Relaxed structures from a DFT study of CH3CH(CH3)N adsorbed on Al-terminated θ-CuAl2(001)

They can include metastable forms and reference structures, such as a clean host or a free molecule. Learned potentials proposed many of the starting structures, and made any amorphous part.

A slab (Al64C3Cu24H7N), relaxed in rev-vdW-DF2 with the first 48 atoms held:
99
Lattice="12.0884 0 0 0 12.0884 0 0 0 25" pbc="T T F"
Al 3.979 0.957 6
Al 10.023 0.957 6
Al 0.957 2.065 6
Al 7.001 2.065 6
Al 5.088 3.979 6
Al 11.132 3.979 6
Al 2.065 5.088 6
Al 8.11 5.088 6
Al 3.979 7.001 6
Al 10.023 7.001 6
Al 0.957 8.11 6
Al 7.001 8.11 6
Al 5.088 10.023 6
Al 11.132 10.023 6
Al 2.065 11.132 6
Al 8.11 11.132 6
Cu 0 0 7.218
Cu 6.044 0 7.218
Cu 3.022 3.022 7.218
Cu 9.066 3.022 7.218
Cu 0 6.044 7.218
Cu 6.044 6.044 7.218
Cu 3.022 9.066 7.218
Cu 9.066 9.066 7.218
Al 2.065 0.957 8.435
Al 8.11 0.957 8.435
Al 5.088 2.065 8.435
Al 11.132 2.065 8.435
Al 0.957 3.979 8.435
Al 7.001 3.979 8.435
Al 3.979 5.088 8.435
Al 10.023 5.088 8.435
Al 2.065 7.001 8.435
Al 8.11 7.001 8.435
Al 5.088 8.11 8.435
Al 11.132 8.11 8.435
Al 0.957 10.023 8.435
Al 7.001 10.023 8.435
Al 3.979 11.132 8.435
Al 10.023 11.132 8.435
Cu 0 0 9.653
Cu 6.044 0 9.653
Cu 3.022 3.022 9.653
Cu 9.066 3.022 9.653
Cu 0 6.044 9.653
Cu 6.044 6.044 9.653
Cu 3.022 9.066 9.653
Cu 9.066 9.066 9.653
Al 3.982 0.96 10.834
Al 10.026 0.961 10.834
Al 0.939 2.067 10.789
Al 6.97 2.086 10.777
Al 5.074 3.974 10.829
Al 11.134 3.959 10.787
Al 8.13 5.115 10.807
Al 3.958 6.979 10.803
Al 10.025 7.002 10.832
Al 0.954 8.093 10.829
Al 6.992 8.117 10.822
Al 5.094 10.015 10.822
Al 11.156 9.988 10.772
Al 2.094 11.153 10.809
Al 8.137 11.161 10.845
Al 2.052 5.073 10.875
Cu 9.058 3.042 12.075
Cu 6.053 6.036 12.115
Cu 3.012 9.075 12.116
Cu 0.023 12.082 12.076
Cu 2.966 3.03 12.162
Cu 0.008 5.988 12.161
Cu 9.061 9.095 12.157
Cu 6.075 12.085 12.161
Al 2.068 0.927 13.122
Al 8.058 1.06 13.125
Al 5.1 2.106 13.122
Al 0.652 3.675 13.08
Al 6.979 3.95 13.092
Al 3.96 5.124 13.118
Al 9.994 5.087 13.12
Al 2.103 6.979 13.117
Al 8.15 6.962 13.11
Al 5.045 8.068 13.139
Al 11.169 8.12 13.121
Al 6.888 9.911 13.068
Al 0.922 10 13.093
Al 10.111 11.095 13.093
Al 3.942 11.17 13.111
Al 10.833 1.77 13.355
N 9.541 0.472 14.231
C 9.476 0.344 15.716
H 8.816 10.349 15.719
H 7.493 11.544 15.826
H 8.072 1.975 16.038
H 9.782 2.482 16.049
H 10.494 0.08 16.069
C 8.524 11.32 16.151
C 9.089 1.679 16.35
H 8.519 11.217 17.247
H 9.102 1.611 17.448

A slab (Al64C3Cu24H7N), relaxed in rev-vdW-DF2 with the first 48 atoms held:
99
Lattice="12.0884 0 0 0 12.0884 0 0 0 25" pbc="T T F"
Al 3.979 0.957 6
Al 10.023 0.957 6
Al 0.957 2.065 6
Al 7.001 2.065 6
Al 5.088 3.979 6
Al 11.132 3.979 6
Al 2.065 5.088 6
Al 8.11 5.088 6
Al 3.979 7.001 6
Al 10.023 7.001 6
Al 0.957 8.11 6
Al 7.001 8.11 6
Al 5.088 10.023 6
Al 11.132 10.023 6
Al 2.065 11.132 6
Al 8.11 11.132 6
Cu 0 0 7.218
Cu 6.044 0 7.218
Cu 3.022 3.022 7.218
Cu 9.066 3.022 7.218
Cu 0 6.044 7.218
Cu 6.044 6.044 7.218
Cu 3.022 9.066 7.218
Cu 9.066 9.066 7.218
Al 2.065 0.957 8.435
Al 8.11 0.957 8.435
Al 5.088 2.065 8.435
Al 11.132 2.065 8.435
Al 0.957 3.979 8.435
Al 7.001 3.979 8.435
Al 3.979 5.088 8.435
Al 10.023 5.088 8.435
Al 2.065 7.001 8.435
Al 8.11 7.001 8.435
Al 5.088 8.11 8.435
Al 11.132 8.11 8.435
Al 0.957 10.023 8.435
Al 7.001 10.023 8.435
Al 3.979 11.132 8.435
Al 10.023 11.132 8.435
Cu 0 0 9.653
Cu 6.044 0 9.653
Cu 3.022 3.022 9.653
Cu 9.066 3.022 9.653
Cu 0 6.044 9.653
Cu 6.044 6.044 9.653
Cu 3.022 9.066 9.653
Cu 9.066 9.066 9.653
Al 9.996 0.92 10.771
Al 3.968 0.951 10.828
Al 0.93 2.092 10.835
Al 6.974 2.087 10.806
Al 5.088 3.983 10.834
Al 11.126 3.985 10.838
Al 2.102 5.114 10.771
Al 8.129 5.089 10.786
Al 3.996 7 10.828
Al 10.021 6.981 10.786
Al 0.935 8.137 10.806
Al 5.107 10.003 10.805
Al 11.127 10.023 10.834
Al 2.071 11.143 10.828
Al 8.111 11.115 10.828
Al 7.014 8.096 10.876
Cu 6.05 0.007 12.115
Cu 9.051 3.016 12.076
Cu 0.006 6.06 12.076
Cu 3.015 9.061 12.115
Cu 0.002 0.021 12.161
Cu 3.001 3.02 12.161
Cu 6.105 6.053 12.162
Cu 9.058 9.006 12.162
Al 2.158 0.864 13.093
Al 8.137 0.936 13.089
Al 11.048 2.02 13.086
Al 5.136 2.11 13.108
Al 7.01 3.954 13.124
Al 1.004 4.065 13.088
Al 3.969 5.136 13.118
Al 8.422 6.688 13.08
Al 2.086 6.973 13.089
Al 5.108 8.147 13.119
Al 11.157 8.1 13.124
Al 0.912 9.974 13.108
Al 6.963 10.002 13.119
Al 4.004 11.107 13.13
Al 9.975 11.141 13.118
Al 10.331 4.781 13.384
N 11.639 3.473 14.223
C 11.83 3.28 15.689
H 0.519 2.503 15.832
H 10.201 1.836 15.891
H 1.183 4.909 15.898
H 9.732 3.528 16.205
H 11.578 5.377 16.208
C 10.538 2.786 16.339
C 0.232 4.571 16.342
H 10.678 2.623 17.418
H 0.393 4.429 17.421

A slab (Al64C3Cu24H7N), relaxed in rev-vdW-DF2 with the first 48 atoms held:
99
Lattice="12.0884 0 0 0 12.0884 0 0 0 25" pbc="T T F"
Al 3.979 0.957 6
Al 10.023 0.957 6
Al 0.957 2.065 6
Al 7.001 2.065 6
Al 5.088 3.979 6
Al 11.132 3.979 6
Al 2.065 5.088 6
Al 8.11 5.088 6
Al 3.979 7.001 6
Al 10.023 7.001 6
Al 0.957 8.11 6
Al 7.001 8.11 6
Al 5.088 10.023 6
Al 11.132 10.023 6
Al 2.065 11.132 6
Al 8.11 11.132 6
Cu 0 0 7.218
Cu 6.044 0 7.218
Cu 3.022 3.022 7.218
Cu 9.066 3.022 7.218
Cu 0 6.044 7.218
Cu 6.044 6.044 7.218
Cu 3.022 9.066 7.218
Cu 9.066 9.066 7.218
Al 2.065 0.957 8.435
Al 8.11 0.957 8.435
Al 5.088 2.065 8.435
Al 11.132 2.065 8.435
Al 0.957 3.979 8.435
Al 7.001 3.979 8.435
Al 3.979 5.088 8.435
Al 10.023 5.088 8.435
Al 2.065 7.001 8.435
Al 8.11 7.001 8.435
Al 5.088 8.11 8.435
Al 11.132 8.11 8.435
Al 0.957 10.023 8.435
Al 7.001 10.023 8.435
Al 3.979 11.132 8.435
Al 10.023 11.132 8.435
Cu 0 0 9.653
Cu 6.044 0 9.653
Cu 3.022 3.022 9.653
Cu 9.066 3.022 9.653
Cu 0 6.044 9.653
Cu 6.044 6.044 9.653
Cu 3.022 9.066 9.653
Cu 9.066 9.066 9.653
Al 3.979 0.961 10.834
Al 10.029 0.963 10.838
Al 0.937 2.067 10.786
Al 6.964 2.092 10.771
Al 5.071 3.978 10.828
Al 11.133 3.959 10.786
Al 8.131 5.115 10.806
Al 3.959 6.981 10.805
Al 10.027 7.001 10.834
Al 0.955 8.093 10.828
Al 6.995 8.121 10.828
Al 5.099 10.017 10.828
Al 11.158 9.986 10.771
Al 2.093 11.153 10.807
Al 8.136 11.159 10.835
Al 2.052 5.074 10.876
Cu 9.061 3.039 12.076
Cu 6.051 6.039 12.116
Cu 3.017 9.074 12.116
Cu 0.016 12.083 12.076
Cu 2.962 3.031 12.162
Cu 0.009 5.984 12.162
Cu 9.065 9.088 12.161
Cu 6.066 12.087 12.161
Al 2.057 0.931 13.124
Al 8.063 1.042 13.088
Al 5.097 2.114 13.118
Al 0.645 3.667 13.08
Al 6.98 3.951 13.089
Al 3.958 5.125 13.119
Al 9.998 5.079 13.124
Al 2.103 6.98 13.119
Al 8.154 6.953 13.108
Al 5.063 8.085 13.13
Al 11.18 8.119 13.118
Al 6.909 9.931 13.093
Al 0.929 10.002 13.089
Al 10.107 11.086 13.088
Al 3.931 11.176 13.108
Al 10.826 1.76 13.382
N 9.518 0.453 14.223
C 9.331 0.265 15.69
H 8.552 11.579 15.839
H 7.896 1.9 15.897
H 10.957 10.906 15.895
H 11.432 0.51 16.198
H 9.591 2.363 16.2
C 8.847 1.56 16.34
C 10.624 11.86 16.338
H 8.69 1.424 17.42
H 10.487 11.703 17.418
